Relaxed structures from a DFT study of interstitial N in Ga2O3 (C2/m)

They can include metastable forms, forms that only their symmetry keeps from distorting, and reference structures, such as a clean host or a free molecule. Many lattices were held, and may come from another functional. Learned potentials proposed many of the starting structures, and made any amorphous part.

A supercell with the defect (32 Ga, 1 N and 48 O atoms, charge +2, net moment 1 μB), relaxed in r2SCAN:
81
Lattice="-7.5171 -1.5199 5.6388 -6.1283 7.5996 -0.0022 -4.7395 -7.5996 -5.6432" pbc="T T T"
O -8.84 -2.987 -5.249
Ga -6.922 -3.017 -4.585
Ga -6.992 -6.092 -4.517
O -5.049 -6.122 -4.307
O -11.181 -1.498 -4.269
Ga -10.195 -3.021 -3.953
Ga -10.127 -0.011 -3.952
O -7.328 -4.546 -3.462
O -7.409 -7.588 -3.355
O -7.311 -1.516 -3.433
O -9.694 3.036 -2.252
O -9.661 -6.068 -2.242
O -9.673 -3.049 -2.201
O -3.559 -1.554 -2.167
O -9.618 -0.009 -2.221
Ga -6.824 -4.56 -1.695
Ga -6.81 -1.518 -1.68
Ga -6.791 1.549 -1.712
Ga -12.945 -3.047 -1.631
Ga -12.954 -0.001 -1.638
O -11.968 -4.58 -1.397
O -5.84 -3.045 -1.369
O -11.945 -1.52 -1.379
O -5.804 0.02 -1.412
O -11.96 1.524 -1.401
O -5.778 3.064 -1.441
Ga -9.987 -7.573 -1.066
Ga -10.071 -4.581 -1.07
Ga -10.035 -1.527 -1.083
Ga -10.053 1.54 -1.123
Ga -3.925 -3.087 -1.044
Ga -3.978 -0.138 -0.907
O -8.15 -4.605 -0.383
O -8.134 1.581 -0.428
O -14.29 -3.048 -0.343
O -8.133 -1.527 -0.341
O -14.27 -0.008 -0.325
O -8.162 4.559 -0.346
O -2.119 -0.052 -0.124
O -10.207 0.06 0.214
O -10.204 -6.077 0.335
O -10.21 -3.058 0.343
O -16.362 -1.523 0.331
O -4.135 1.525 0.26
O -10.231 3.039 0.342
O -4.142 -1.577 0.408
Ga -8.271 0.129 0.835
Ga -8.312 -3.15 0.913
Ga -14.472 -1.531 1.045
Ga -8.332 3.078 1.03
Ga -14.468 1.502 1.052
Ga -8.387 6.066 1.174
O -6.414 3.051 1.338
O -12.548 -4.578 1.359
O -6.478 -3.058 1.425
O -12.552 -1.563 1.37
Ga -11.567 -0.046 1.429
O -6.443 -0.006 1.366
O -12.534 1.485 1.436
Ga -11.561 -6.109 1.613
Ga -5.443 1.523 1.648
Ga -11.533 -3.078 1.683
Ga -5.482 -1.539 1.705
Ga -11.543 3.03 1.674
O -9.029 -1.349 1.967
O -8.685 1.524 2.136
O -8.702 -4.552 2.188
O -14.838 -0.008 2.188
O -8.71 4.539 2.244
N -9.396 -0.883 3.119
O -10.695 -0.4 3.172
O -11.053 6.085 3.439
O -11.075 3.035 3.455
Ga -8.234 1.514 3.921
Ga -14.37 3.067 3.963
O -13.359 4.6 4.224
O -7.145 0.051 4.275
Ga -8.103 -1.453 4.536
Ga -11.417 4.59 4.586
Ga -11.478 1.659 4.754
O -9.586 1.467 5.234

A supercell with the defect (32 Ga, 1 N and 48 O atoms, charge +2, net moment 1 μB), relaxed in HSE06:
81
Lattice="-7.5171 -1.5199 5.6388 -6.1283 7.5996 -0.0022 -4.7395 -7.5996 -5.6432" pbc="T T T"
O -8.839 -2.981 -5.231
Ga -6.918 -3.009 -4.578
Ga -6.988 -6.088 -4.514
O -5.048 -6.115 -4.303
O -11.179 -1.497 -4.269
Ga -10.207 -3.019 -3.952
Ga -10.138 -0.007 -3.963
O -7.304 -4.544 -3.461
O -7.28 -1.51 -3.431
O -7.388 -7.584 -3.35
O -9.717 3.032 -2.254
O -9.694 -6.067 -2.241
O -9.702 -3.049 -2.202
O -3.587 -1.56 -2.164
O -9.643 -0.007 -2.234
Ga -6.819 -4.561 -1.691
Ga -6.794 -1.516 -1.678
Ga -6.779 1.55 -1.707
Ga -12.942 -3.043 -1.626
Ga -12.954 0 -1.633
O -11.978 -4.578 -1.39
O -5.843 -3.047 -1.364
O -11.952 -1.516 -1.372
O -5.796 0.023 -1.409
O -11.968 1.524 -1.392
O -5.778 3.065 -1.432
Ga -10.003 -7.569 -1.063
Ga -10.08 -4.579 -1.067
Ga -10.035 -1.523 -1.095
Ga -10.057 1.536 -1.133
Ga -3.926 -3.094 -1.045
Ga -3.979 -0.148 -0.893
O -8.153 -4.602 -0.391
O -14.294 -3.044 -0.35
O -8.131 -1.524 -0.365
O -8.131 1.577 -0.439
O -8.165 4.554 -0.358
O -14.278 -0.004 -0.332
O -2.12 -0.045 -0.122
O -10.202 0.062 0.204
O -10.204 -6.077 0.346
O -16.359 -1.52 0.341
O -4.134 1.53 0.267
O -10.209 -3.061 0.351
O -4.138 -1.572 0.422
O -10.228 3.042 0.355
Ga -8.263 0.135 0.826
Ga -8.31 -3.152 0.905
Ga -14.468 -1.527 1.047
Ga -8.332 3.081 1.034
Ga -14.464 1.5 1.056
Ga -8.383 6.073 1.181
O -6.411 3.053 1.334
O -12.543 -4.573 1.356
O -6.475 -3.056 1.418
O -12.542 -1.557 1.364
Ga -11.558 -0.048 1.409
O -6.436 -0.003 1.356
O -12.519 1.479 1.439
Ga -11.568 -6.105 1.611
Ga -5.45 1.526 1.647
Ga -11.539 -3.075 1.683
Ga -5.49 -1.537 1.701
Ga -11.549 3.031 1.676
O -8.991 -1.353 1.934
O -8.663 1.523 2.137
O -8.673 -4.554 2.189
O -14.808 -0.007 2.193
O -8.684 4.545 2.247
N -9.398 -0.952 3.089
O -10.648 -0.443 3.134
O -11.086 6.094 3.437
O -11.103 3.047 3.459
Ga -8.234 1.518 3.923
Ga -14.363 3.067 3.965
O -13.369 4.602 4.242
O -7.168 0.049 4.292
Ga -8.123 -1.458 4.515
Ga -11.422 4.603 4.584
Ga -11.485 1.682 4.774
O -9.597 1.473 5.22

A supercell with the defect (32 Ga, 1 N and 48 O atoms, charge +2, net moment 1 μB), relaxed in PBEsol:
81
Lattice="-7.5171 -1.5199 5.6388 -6.1283 7.5996 -0.0022 -4.7395 -7.5996 -5.6432" pbc="T T T"
O -8.84 -2.985 -5.248
Ga -6.918 -3.017 -4.584
Ga -6.992 -6.092 -4.511
O -5.048 -6.119 -4.306
O -11.179 -1.5 -4.271
Ga -10.196 -3.022 -3.95
Ga -10.131 -0.01 -3.957
O -7.334 -4.544 -3.463
O -7.416 -7.589 -3.351
O -7.315 -1.517 -3.433
O -9.688 3.036 -2.255
O -9.655 -6.068 -2.24
O -9.668 -3.051 -2.199
O -3.555 -1.552 -2.163
O -9.612 -0.01 -2.227
Ga -6.823 -4.562 -1.697
Ga -6.807 -1.52 -1.682
Ga -6.787 1.551 -1.713
Ga -12.945 -3.05 -1.63
Ga -12.954 -0.004 -1.636
O -11.973 -4.585 -1.397
O -5.842 -3.047 -1.369
O -11.948 -1.522 -1.379
O -5.807 0.02 -1.41
O -11.963 1.522 -1.401
O -5.779 3.067 -1.44
Ga -9.989 -7.574 -1.066
Ga -10.076 -4.583 -1.071
Ga -10.036 -1.526 -1.09
Ga -10.055 1.539 -1.133
Ga -3.926 -3.088 -1.047
Ga -3.984 -0.141 -0.9
O -8.15 -4.607 -0.384
O -8.133 1.584 -0.432
O -14.29 -3.048 -0.341
O -8.131 -1.527 -0.342
O -14.27 -0.008 -0.321
O -8.162 4.56 -0.346
O -2.121 -0.051 -0.118
O -10.207 0.061 0.205
O -10.203 -6.077 0.336
O -10.209 -3.057 0.343
O -16.361 -1.523 0.331
O -4.138 1.525 0.263
O -10.231 3.039 0.341
O -4.142 -1.58 0.411
Ga -8.264 0.131 0.829
Ga -8.307 -3.153 0.91
Ga -14.47 -1.532 1.05
Ga -8.331 3.079 1.033
Ga -14.467 1.5 1.058
Ga -8.385 6.067 1.181
O -6.412 3.051 1.338
O -12.544 -4.574 1.359
O -6.475 -3.059 1.426
O -12.549 -1.561 1.374
Ga -11.563 -0.046 1.423
O -6.44 -0.006 1.37
O -12.53 1.483 1.444
Ga -11.562 -6.107 1.611
Ga -11.531 -3.074 1.687
Ga -5.483 -1.54 1.708
Ga -5.446 1.524 1.654
Ga -11.541 3.028 1.676
O -9.039 -1.342 1.958
O -8.69 1.524 2.132
O -8.706 -4.552 2.188
O -14.843 -0.009 2.19
O -8.716 4.538 2.246
N -9.396 -0.877 3.115
O -10.688 -0.404 3.177
O -11.045 6.086 3.438
O -11.069 3.038 3.456
Ga -8.236 1.507 3.916
Ga -14.369 3.07 3.963
O -13.362 4.605 4.217
O -7.146 0.048 4.276
Ga -8.114 -1.452 4.526
Ga -11.42 4.593 4.583
Ga -11.479 1.662 4.756
O -9.587 1.466 5.234

A supercell with the defect (32 Ga, 1 N and 48 O atoms, charge +2, net moment 1 μB), relaxed in RPBE:
81
Lattice="-7.5171 -1.5199 5.6388 -6.1283 7.5996 -0.0022 -4.7395 -7.5996 -5.6432" pbc="T T T"
O -8.844 -3.008 -5.284
Ga -6.927 -3.032 -4.588
Ga -6.998 -6.099 -4.509
O -5.044 -6.135 -4.318
O -11.171 -1.506 -4.266
Ga -10.167 -3.028 -3.953
Ga -10.11 -0.02 -3.936
O -7.379 -4.553 -3.459
O -7.449 -7.598 -3.356
O -7.377 -1.532 -3.428
O -9.643 3.038 -2.264
O -9.592 -6.071 -2.248
O -9.612 -3.049 -2.202
O -3.51 -1.541 -2.167
O -9.559 -0.016 -2.211
Ga -6.828 -4.568 -1.702
Ga -6.838 -1.528 -1.679
Ga -6.8 1.548 -1.717
Ga -12.947 -3.061 -1.635
Ga -12.953 -0.011 -1.646
O -5.774 3.061 -1.465
O -11.957 -4.592 -1.408
O -5.843 -3.047 -1.379
O -11.938 -1.531 -1.395
O -5.826 0.007 -1.415
O -11.948 1.516 -1.432
Ga -9.959 -7.584 -1.079
Ga -10.059 -4.587 -1.082
Ga -3.921 -3.082 -1.058
Ga -10.034 -1.533 -1.077
Ga -10.043 1.544 -1.13
Ga -3.995 -0.14 -0.911
O -8.138 -4.613 -0.372
O -8.125 1.583 -0.415
O -14.276 -3.057 -0.332
O -8.129 -1.532 -0.292
O -14.25 -0.017 -0.312
O -8.15 4.564 -0.335
O -2.109 -0.072 -0.131
O -10.223 0.057 0.221
O -10.21 -6.082 0.321
O -10.212 -3.052 0.342
O -16.373 -1.532 0.316
O -4.142 1.509 0.259
O -10.24 3.037 0.321
O -4.156 -1.588 0.4
Ga -8.311 -3.162 0.927
Ga -8.279 0.126 0.859
Ga -8.329 3.08 1.033
Ga -14.482 -1.545 1.056
Ga -14.483 1.499 1.067
Ga -8.388 6.054 1.181
O -6.408 3.051 1.35
O -12.549 -4.578 1.375
O -6.483 -3.063 1.447
O -12.563 -1.571 1.391
Ga -11.59 -0.041 1.439
O -6.451 -0.008 1.396
O -12.553 1.496 1.435
Ga -11.558 -6.114 1.609
Ga -11.521 -3.078 1.694
Ga -5.479 -1.542 1.716
Ga -5.436 1.521 1.658
Ga -11.531 3.026 1.669
O -9.129 -1.315 2.065
O -8.727 1.541 2.133
O -8.765 -4.549 2.198
O -14.896 -0.016 2.193
O -8.759 4.531 2.25
N -9.428 -0.705 3.178
O -10.783 -0.286 3.24
O -11.009 3.016 3.437
O -10.984 6.069 3.432
Ga -8.232 1.496 3.911
Ga -14.371 3.07 3.962
O -7.109 0.042 4.23
O -13.349 4.606 4.179
Ga -8.075 -1.447 4.564
Ga -11.407 4.568 4.57
Ga -11.452 1.615 4.704
O -9.56 1.458 5.254
